Relaxed structures: P-4m2 Ga2AsP(100) [zincblende (110)] on R-3m SrUO4(11-20)

2 cells of Ga2AsP(100) on 1 of SrUO4(11-20), with [01-1] along [1-10-1]; the film is strained by −0.5% and −3.4% in the plane and +1.2% along its normal. The learned potential PET-MAD placed the film on the substrate, for up to three pairs of terminations. DFT then relaxed up to 6 Å on each side of the interface, with the rest of the substrate held and the rest of the film rigid, and the same atoms of each slab alone.

The interface (12 As, 24 Ga, 40 O, 12 P, 10 Sr and 10 U atoms), relaxed in r2SCAN+rVV10:
108
Lattice="6.5825 0 0 -2.3162 6.3541 0 0 0 56" pbc="T T F"
O 5.156 0.599 6.914
O 3.001 2.038 6.912
Sr -1.148 3.164 6.902
O 1.317 4.263 6.938
O -0.845 5.714 6.92
U 0.997 6.339 7.146
O 0.273 2.541 8.814
O 4.006 3.794 8.802
U 2.141 3.166 8.886
Sr -2.304 6.346 8.872
O 2.384 0.862 9.011
O 1.905 5.478 9.015
O 5.141 0.683 10.902
O 3.02 2.325 10.861
Sr -1.155 3.175 10.865
O 1.252 4.026 10.87
O -0.872 5.668 10.901
U 0.979 6.349 10.921
Sr 0 0 12.835
O 2.446 0.892 12.835
O 0.279 2.501 12.835
U 2.133 3.177 12.835
O 3.987 3.853 12.835
O 1.82 5.462 12.835
U 3.291 0 14.787
O 5.146 0.676 14.787
O 2.978 2.285 14.787
Sr -1.158 3.177 14.787
O 1.288 4.069 14.787
O -0.879 5.678 14.787
Sr 0 0 16.739
O 2.446 0.892 16.739
O 0.279 2.501 16.739
U 2.133 3.177 16.739
O 3.987 3.853 16.739
O 1.82 5.462 16.739
U 3.291 0 18.692
O 5.146 0.676 18.692
O 2.978 2.285 18.692
Sr -1.158 3.177 18.692
O 1.288 4.069 18.692
O -0.879 5.678 18.692
O 0.251 2.487 20.626
U 2.102 3.159 20.619
O 1.851 5.466 20.62
O 2.466 0.915 20.723
O 3.967 3.801 20.718
Sr -2.272 6.336 20.683
O 1.32 3.991 22.507
O 5.241 0.635 22.59
U 1.078 6.28 22.595
Sr 5.357 3.17 22.671
O -0.821 5.708 22.804
O 3.028 2.132 22.987
O 0.203 2.541 24.415
O 1.786 5.46 24.408
U 1.989 3.214 24.608
Sr 6.544 0.041 24.741
O 3.872 3.83 25.252
O 2.114 1.341 25.558
Ga 4.866 3.453 26.941
P 0.439 4.4 26.89
Ga 2.872 0.414 27.019
P 5.031 1.163 27.042
Ga 1.402 3.669 28.933
As 3.704 4.414 28.895
Ga 5.923 0.485 29.042
As 1.617 1.242 28.956
Ga 2.696 0.424 30.942
Ga 4.803 3.599 30.909
P 0.414 4.42 30.949
P 4.877 1.246 30.993
Ga 5.914 0.47 32.929
As 1.583 1.244 32.93
Ga 1.465 3.647 32.929
As 3.716 4.421 32.93
Ga 2.704 0.432 34.908
P 4.88 1.251 34.908
Ga 4.837 3.609 34.908
P 0.431 4.428 34.908
Ga 5.914 0.47 36.887
As 1.583 1.244 36.888
Ga 1.465 3.647 36.887
As 3.716 4.421 36.888
Ga 2.704 0.432 38.866
P 4.88 1.251 38.866
Ga 4.837 3.609 38.866
P 0.431 4.428 38.866
Ga 5.914 0.47 40.845
As 1.583 1.244 40.846
Ga 1.465 3.647 40.845
As 3.716 4.421 40.846
Ga 2.704 0.432 42.824
P 4.88 1.251 42.824
Ga 4.837 3.609 42.824
P 0.431 4.428 42.824
Ga 5.943 0.469 44.769
As 1.621 1.234 44.835
Ga 1.493 3.646 44.769
As 3.755 4.411 44.835
P 4.888 1.25 46.735
P 0.439 4.426 46.735
Ga 2.706 0.432 46.897
Ga 4.839 3.609 46.897
Ga 6.278 0.238 48.301
Ga 1.829 3.415 48.301
As 1.751 1.154 49.056
As 3.884 4.331 49.056

The strained slab of P-4m2 Ga2AsP(100) [zincblende (110)] alone (12 As, 24 Ga and 12 P atoms), relaxed in r2SCAN+rVV10:
48
Lattice="6.5825 0 0 -2.3162 6.3541 0 0 0 35.84" pbc="T T F"
P 5.035 1.133 6.791
P 0.585 4.31 6.792
Ga 3.014 0.193 7.353
Ga 5.147 3.369 7.353
Ga 5.905 0.479 8.9
Ga 1.456 3.656 8.901
As 1.586 1.244 8.958
As 3.719 4.422 8.959
Ga 2.709 0.401 10.946
P 4.891 1.223 10.925
Ga 4.842 3.578 10.947
P 0.442 4.401 10.925
Ga 5.92 0.464 12.912
As 1.589 1.238 12.913
Ga 1.47 3.641 12.912
As 3.722 4.415 12.913
Ga 2.71 0.426 14.892
P 4.885 1.245 14.891
Ga 4.843 3.603 14.892
P 0.436 4.422 14.891
Ga 5.92 0.464 16.87
As 1.589 1.238 16.871
Ga 1.47 3.641 16.87
As 3.722 4.415 16.871
Ga 2.71 0.426 18.85
P 4.885 1.245 18.849
Ga 4.843 3.603 18.85
P 0.436 4.422 18.849
Ga 5.92 0.464 20.828
As 1.589 1.238 20.829
Ga 1.47 3.641 20.828
As 3.722 4.415 20.829
Ga 2.71 0.426 22.808
P 4.885 1.245 22.807
Ga 4.843 3.603 22.808
P 0.436 4.422 22.807
Ga 5.948 0.463 24.752
As 1.627 1.228 24.818
Ga 1.499 3.64 24.752
As 3.76 4.405 24.818
P 4.893 1.243 26.719
P 0.444 4.42 26.719
Ga 2.711 0.426 26.88
Ga 4.845 3.603 26.88
Ga 6.284 0.232 28.284
Ga 1.834 3.409 28.284
As 1.756 1.148 29.04
As 3.89 4.325 29.04

The interface (12 As, 24 Ga, 40 O, 12 P, 10 Sr and 10 U atoms), relaxed in r2SCAN+rVV10:
108
Lattice="6.5825 0 0 -2.3162 6.3541 0 0 0 56" pbc="T T F"
O 5.156 0.599 6.909
O 3.001 2.038 6.907
Sr -1.148 3.164 6.897
O 1.317 4.263 6.933
O -0.845 5.714 6.915
U 0.997 6.339 7.141
O 0.273 2.541 8.809
O 4.006 3.794 8.797
U 2.141 3.166 8.881
Sr -2.304 6.346 8.867
O 2.384 0.862 9.007
O 1.905 5.478 9.01
O 5.141 0.683 10.897
O 3.02 2.325 10.856
Sr -1.155 3.175 10.86
O 1.252 4.026 10.865
O -0.872 5.668 10.896
U 0.979 6.349 10.916
Sr 0 0 12.83
O 2.446 0.892 12.83
O 0.279 2.501 12.83
U 2.133 3.177 12.83
O 3.987 3.853 12.83
O 1.82 5.462 12.83
U 3.291 0 14.782
O 5.146 0.676 14.782
O 2.978 2.285 14.782
Sr -1.158 3.177 14.782
O 1.288 4.069 14.782
O -0.879 5.678 14.782
Sr 0 0 16.735
O 2.446 0.892 16.735
O 0.279 2.501 16.735
U 2.133 3.177 16.735
O 3.987 3.853 16.735
O 1.82 5.462 16.735
U 3.291 0 18.687
O 5.146 0.676 18.687
O 2.978 2.285 18.687
Sr -1.158 3.177 18.687
O 1.288 4.069 18.687
O -0.879 5.678 18.687
O 0.237 2.486 20.615
U 2.093 3.166 20.597
O 1.84 5.462 20.608
O 3.969 3.788 20.727
Sr -2.256 6.325 20.688
O 2.48 0.944 20.759
O 1.398 3.945 22.506
O 5.274 0.592 22.593
U 1.1 6.249 22.614
Sr 5.371 3.124 22.652
O -0.804 5.66 22.82
O 3.084 2.033 23.189
O 0.204 2.511 24.401
O 1.756 5.457 24.423
U 1.973 3.189 24.692
Sr 6.559 0.011 24.751
O 3.765 3.864 25.454
O 1.989 1.419 25.802
As 0.384 4.424 26.967
As 5.01 1.139 27.074
Ga 4.74 3.494 27.161
Ga 2.747 0.496 27.263
Ga 1.423 3.62 29.037
Ga 5.954 0.416 29.119
P 3.642 4.403 29.075
P 1.553 1.257 29.152
Ga 2.576 0.486 31.107
As 4.845 1.238 31.104
Ga 4.678 3.649 31.067
As 0.369 4.424 31.076
Ga 5.938 0.423 33.073
P 1.531 1.243 33.072
Ga 1.488 3.6 33.073
P 3.664 4.42 33.072
Ga 2.565 0.461 35.052
As 4.816 1.235 35.052
Ga 4.698 3.638 35.052
As 0.367 4.412 35.052
Ga 5.938 0.423 37.031
P 1.531 1.243 37.031
Ga 1.488 3.6 37.031
P 3.664 4.42 37.031
Ga 2.565 0.461 39.01
As 4.816 1.235 39.01
Ga 4.698 3.638 39.01
As 0.367 4.412 39.01
Ga 5.938 0.423 40.989
P 1.531 1.243 40.989
Ga 1.488 3.6 40.989
P 3.664 4.42 40.989
Ga 2.565 0.461 42.968
As 4.816 1.235 42.968
Ga 4.698 3.638 42.968
As 0.367 4.412 42.968
Ga 5.941 0.399 44.931
P 1.539 1.22 44.949
Ga 1.491 3.576 44.931
P 3.672 4.397 44.949
As 4.818 1.241 46.917
As 0.369 4.418 46.917
Ga 2.561 0.474 46.974
Ga 4.694 3.651 46.974
Ga 6.241 0.19 48.526
Ga 1.792 3.367 48.526
P 1.679 1.131 49.083
P 3.812 4.309 49.083

The strained slab of P-4m2 Ga2AsP(100) [zincblende (110)] alone (12 As, 24 Ga and 12 P atoms), relaxed in r2SCAN+rVV10:
48
Lattice="6.5825 0 0 -2.3162 6.3541 0 0 0 35.84" pbc="T T F"
As 4.98 1.15 6.794
As 0.531 4.327 6.794
Ga 2.925 0.234 7.557
Ga 5.059 3.411 7.557
Ga 5.93 0.423 8.954
Ga 1.48 3.6 8.954
P 1.533 1.243 9.114
P 3.665 4.42 9.114
As 4.851 1.228 11.014
As 0.401 4.405 11.014
Ga 2.585 0.463 11.087
Ga 4.718 3.64 11.087
Ga 5.937 0.423 13.031
P 1.531 1.242 13.031
Ga 1.488 3.6 13.031
P 3.664 4.419 13.031
Ga 2.565 0.461 15.01
As 4.816 1.235 15.011
Ga 4.698 3.638 15.01
As 0.367 4.412 15.011
Ga 5.937 0.423 16.99
P 1.531 1.242 16.989
Ga 1.488 3.6 16.99
P 3.664 4.419 16.989
Ga 2.565 0.461 18.968
As 4.816 1.235 18.969
Ga 4.698 3.638 18.968
As 0.367 4.412 18.969
Ga 5.937 0.423 20.948
P 1.531 1.242 20.947
Ga 1.488 3.6 20.948
P 3.664 4.419 20.947
Ga 2.565 0.461 22.926
As 4.816 1.235 22.927
Ga 4.698 3.638 22.926
As 0.367 4.412 22.927
Ga 5.941 0.398 24.89
P 1.539 1.22 24.908
Ga 1.491 3.575 24.89
P 3.672 4.397 24.908
Ga 2.561 0.474 26.933
As 4.818 1.24 26.876
Ga 4.694 3.651 26.933
As 0.369 4.417 26.876
Ga 6.24 0.19 28.485
Ga 1.791 3.367 28.485
P 1.679 1.131 29.041
P 3.812 4.308 29.041
